Relaxed crystal structures

RbMnS2 (C2/c), relaxed in r2SCAN+rVV10:
{"group": "C2/c", "cell": {"a": 7.567, "b": 10.913, "c": 5.723, "beta": 112.13}, "sites": [["Rb", "4e", 0, 0.1501, 0.25], ["Mn", "4e", 0, 0.5074, 0.25], ["S", "8f", 0.2047, 0.4107, 0.1113]]}

Mn2SnS4 (Cmmm), relaxed in r2SCAN+rVV10:
{"group": "Cmmm", "cell": {"a": 7.304, "b": 10.373, "c": 3.652}, "sites": [["Sn", "2a", 0, 0, 0], ["Mn", "4f", 0.25, 0.25, 0.5], ["S", "4h", 0.246, 0, 0.5], ["S", "4i", 0, 0.2453, 0]]}

NaCuMnS2 (P3m1), relaxed in r2SCAN+rVV10:
{"group": "P3m1", "cell": {"a": 3.884, "c": 6.848}, "sites": [["Na", "1a", 0, 0, 0], ["Mn", "1b", "1/3", "2/3", 0.5971], ["S", "1b", "1/3", "2/3", 0.2515], ["Cu", "1c", "2/3", "1/3", 0.3388], ["S", "1c", "2/3", "1/3", 0.7248]]}

HgMnS2 (P-4m2), relaxed in r2SCAN+rVV10:
{"group": "P-4m2", "cell": {"a": 4.034, "c": 5.697}, "sites": [["Mn", "1a", 0, 0, 0], ["Hg", "1c", 0.5, 0.5, 0.5], ["S", "2g", 0, 0.5, 0.2261]]}

HgMnS2 (R3m), relaxed in r2SCAN+rVV10:
{"group": "R3m", "cell": {"a": 4.035, "c": 19.819}, "sites": [["Mn", "3a", 0, 0, 0], ["S", "3a", 0, 0, 0.1205], ["Hg", "3a", 0, 0, 0.5048], ["S", "3a", 0, 0, 0.6326]]}

MnGeS2 (P4/mmm), relaxed in r2SCAN+rVV10:
{"group": "P4/mmm", "cell": {"a": 3.717, "c": 5.232}, "sites": [["Mn", "1a", 0, 0, 0], ["Ge", "1d", 0.5, 0.5, 0.5], ["S", "1c", 0.5, 0.5, 0], ["S", "1b", 0, 0, 0.5]]}

Mn3GeS4 (Pm-3m), relaxed in r2SCAN+rVV10:
{"group": "Pm-3m", "cell": {"a": 5.194}, "sites": [["Ge", "1a", 0, 0, 0], ["Mn", "3c", 0, 0.5, 0.5], ["S", "3d", 0.5, 0, 0], ["S", "1b", 0.5, 0.5, 0.5]]}

Mn3GeS4 (I4/mmm), relaxed in r2SCAN+rVV10:
{"group": "I4/mmm", "cell": {"a": 5.2, "c": 10.39}, "sites": [["Ge", "2a", 0, 0, 0], ["Mn", "2b", 0, 0, 0.5], ["Mn", "4d", 0, 0.5, 0.25], ["S", "4c", 0, 0.5, 0], ["S", "4e", 0, 0, 0.2543]]}

Mn3GeSeS3 (R3m), relaxed in r2SCAN+rVV10:
{"group": "R3m", "cell": {"a": 7.445, "c": 9.147}, "sites": [["Ge", "3a", 0, 0, 0.019], ["Mn", "9b", 0.1676, 0.8324, 0.3389], ["S", "9b", 0.8367, 0.1633, 0.1683], ["Se", "3a", 0, 0, 0.5039]]}
